Relaxed structures from a DFT study of these cases:
- rutile TiO2 with 4 Al for Ti and 2 O vacancies in 16 formula units; lowest arrangement found, stress-free
- anatase TiO2 with 4 Al for Ti and 2 O vacancies in 16 formula units; lowest arrangement found, stress-free
- α-PbO2-type TiO2 with 4 Al for Ti and 2 O vacancies in 16 formula units; lowest arrangement found, stress-free
- brookite TiO2 with 4 Al for Ti and 2 O vacancies in 16 formula units; lowest arrangement found, stress-free
- corundum Al2O3; stress-free

They can include metastable forms, forms that only their symmetry keeps from distorting, and reference structures, such as a clean host or a free molecule. Many lattices were held, and may come from another functional. Learned potentials proposed many of the starting structures, and made any amorphous part.

A crystal, started in the brookite structure (4 Al, 30 O and 12 Ti atoms), loosely relaxed in PBEsol with the lattice free:
46
Lattice="-0.0421 5.4724 5.1034 0.0989 5.4452 -5.0747 -9.2302 -0.0479 0.1261" pbc="T T T"
Ti -1.013 4.774 -4.28
O -9.073 6.147 -4.014
Ti -5.987 4.641 -3.199
O -4.509 5.602 -2.793
O -2.435 7.55 -2.804
O -1.966 4.79 -2.662
O -6.638 3.214 -2.167
O -7.039 5.941 -2.193
Ti -3.106 6.153 -1.857
Ti -1.036 3.145 -1.834
Ti -0.954 8.749 -1.723
O -9.037 1.79 -1.498
O -9.042 7.246 -1.422
O -9.135 4.555 -0.763
O -4.415 7.288 -0.83
Ti -5.779 8.534 -0.588
Ti -7.884 5.918 -0.51
Al -6.133 3.078 -0.438
O -2.569 0.577 -0.173
O -1.889 3.327 -0.188
O -4.53 2.655 -0.064
O -2.376 6.018 -0.094
O -2.073 8.743 -0.148
O -6.766 10.172 0.249
O -7.176 1.898 0.335
O -6.528 4.678 0.324
O -6.995 7.454 0.404
Al -3.01 2.172 0.529
Ti -1.004 4.913 0.657
Ti -3.378 7.623 0.798
O -4.704 8.871 1.046
O -9.007 6.181 1.124
O 0.012 8.94 1.621
O -0.027 3.503 1.669
O -4.479 6.194 1.738
Ti -8.081 2.042 1.974
Ti -5.91 5.007 2.128
Al -7.989 7.506 2.05
O -2.1 4.721 2.334
O -2.486 7.497 2.496
O -6.671 3.235 2.761
O -7.092 6.045 2.942
Ti -3.281 5.748 3.201
O -4.713 4.562 3.558
O -0.106 4.622 4.151
Al -8.122 5.968 4.576

A crystal, started in the brookite structure (Al2Ti6O15), relaxed in PBEsol with the lattice free:
{"group": "P-1", "cell": {"a": 7.43, "b": 7.504, "c": 9.239, "alpha": 90.64, "beta": 91.52, "gamma": 93.95}, "sites": [["Al", "2i", 0.3626, 0.2581, 0.3792], ["Al", "2i", 0.4099, 0.9914, 0.8295], ["O", "1a", 0, 0, 0], ["O", "1d", 0.5, 0, 0], ["O", "2i", 0.0209, 0.6622, 0.9842], ["O", "2i", 0.034, 0.9289, 0.2772], ["O", "2i", 0.082, 0.73, 0.4902], ["O", "2i", 0.084, 0.4607, 0.7353], ["O", "2i", 0.1761, 0.2972, 0.2405], ["O", "2i", 0.2281, 0.8315, 0.7757], ["O", "2i", 0.233, 0.0849, 0.4992], ["O", "2i", 0.2709, 0.4149, 0.5126], ["O", "2i", 0.2949, 0.6856, 0.224], ["O", "2i", 0.3341, 0.2088, 0.7838], ["O", "2i", 0.3359, 0.4855, 0.0104], ["O", "2i", 0.4123, 0.0457, 0.2858], ["O", "2i", 0.4187, 0.7626, 0.5081], ["O", "2i", 0.4727, 0.5886, 0.7274], ["Ti", "2i", 0.0006, 0.8618, 0.8415], ["Ti", "2i", 0.1127, 0.5244, 0.1313], ["Ti", "2i", 0.1349, 0.2262, 0.6328], ["Ti", "2i", 0.2355, 0.6175, 0.6151], ["Ti", "2i", 0.2691, 0.8675, 0.3779], ["Ti", "2i", 0.4814, 0.4142, 0.8558]]}

A crystal, started in the brookite structure (Al2Ti6O15), loosely relaxed in r2SCAN+rVV10 with the lattice free:
{"group": "P-1", "cell": {"a": 7.42, "b": 7.5, "c": 9.225, "alpha": 90.55, "beta": 91.48, "gamma": 93.88}, "sites": [["Al", "2i", 0.3629, 0.2589, 0.3789], ["Al", "2i", 0.4098, 0.9904, 0.8299], ["O", "1a", 0, 0, 0], ["O", "1d", 0.5, 0, 0], ["O", "2i", 0.0198, 0.6622, 0.9843], ["O", "2i", 0.0345, 0.9291, 0.2776], ["O", "2i", 0.0821, 0.7308, 0.4909], ["O", "2i", 0.0848, 0.46, 0.7354], ["O", "2i", 0.1759, 0.2974, 0.2415], ["O", "2i", 0.2287, 0.8318, 0.7761], ["O", "2i", 0.2347, 0.0853, 0.4989], ["O", "2i", 0.2711, 0.4148, 0.5121], ["O", "2i", 0.2949, 0.6868, 0.2237], ["O", "2i", 0.3341, 0.2069, 0.784], ["O", "2i", 0.3358, 0.4858, 0.0104], ["O", "2i", 0.4132, 0.0474, 0.285], ["O", "2i", 0.4197, 0.7623, 0.5078], ["O", "2i", 0.4734, 0.5875, 0.7273], ["Ti", "2i", 0.0003, 0.8619, 0.8417], ["Ti", "2i", 0.1126, 0.5249, 0.1316], ["Ti", "2i", 0.1352, 0.2264, 0.6323], ["Ti", "2i", 0.2366, 0.6181, 0.6149], ["Ti", "2i", 0.27, 0.8694, 0.3777], ["Ti", "2i", 0.4812, 0.4127, 0.8559]]}

A crystal, started in the brookite structure (Al2Ti6O15), loosely relaxed in LDA with the lattice free:
{"group": "P-1", "cell": {"a": 7.369, "b": 7.437, "c": 9.162, "alpha": 90.58, "beta": 91.47, "gamma": 93.9}, "sites": [["Al", "2i", 0.3632, 0.259, 0.3797], ["Al", "2i", 0.4088, 0.9902, 0.8293], ["O", "1a", 0, 0, 0], ["O", "1d", 0.5, 0, 0], ["O", "2i", 0.0207, 0.6626, 0.9837], ["O", "2i", 0.0348, 0.9297, 0.277], ["O", "2i", 0.0814, 0.7303, 0.4905], ["O", "2i", 0.0836, 0.4603, 0.7357], ["O", "2i", 0.1771, 0.2986, 0.241], ["O", "2i", 0.2278, 0.8295, 0.7748], ["O", "2i", 0.2333, 0.0842, 0.4994], ["O", "2i", 0.2708, 0.4148, 0.5131], ["O", "2i", 0.2958, 0.6869, 0.2236], ["O", "2i", 0.3329, 0.208, 0.7838], ["O", "2i", 0.3354, 0.4852, 0.0104], ["O", "2i", 0.413, 0.0469, 0.2858], ["O", "2i", 0.4189, 0.7622, 0.5081], ["O", "2i", 0.4726, 0.5877, 0.7274], ["Ti", "2i", 0.0005, 0.1391, 0.1586], ["Ti", "2i", 0.1142, 0.5248, 0.1311], ["Ti", "2i", 0.1346, 0.2271, 0.633], ["Ti", "2i", 0.2353, 0.6187, 0.6163], ["Ti", "2i", 0.2688, 0.8688, 0.3781], ["Ti", "2i", 0.481, 0.4126, 0.8559]]}
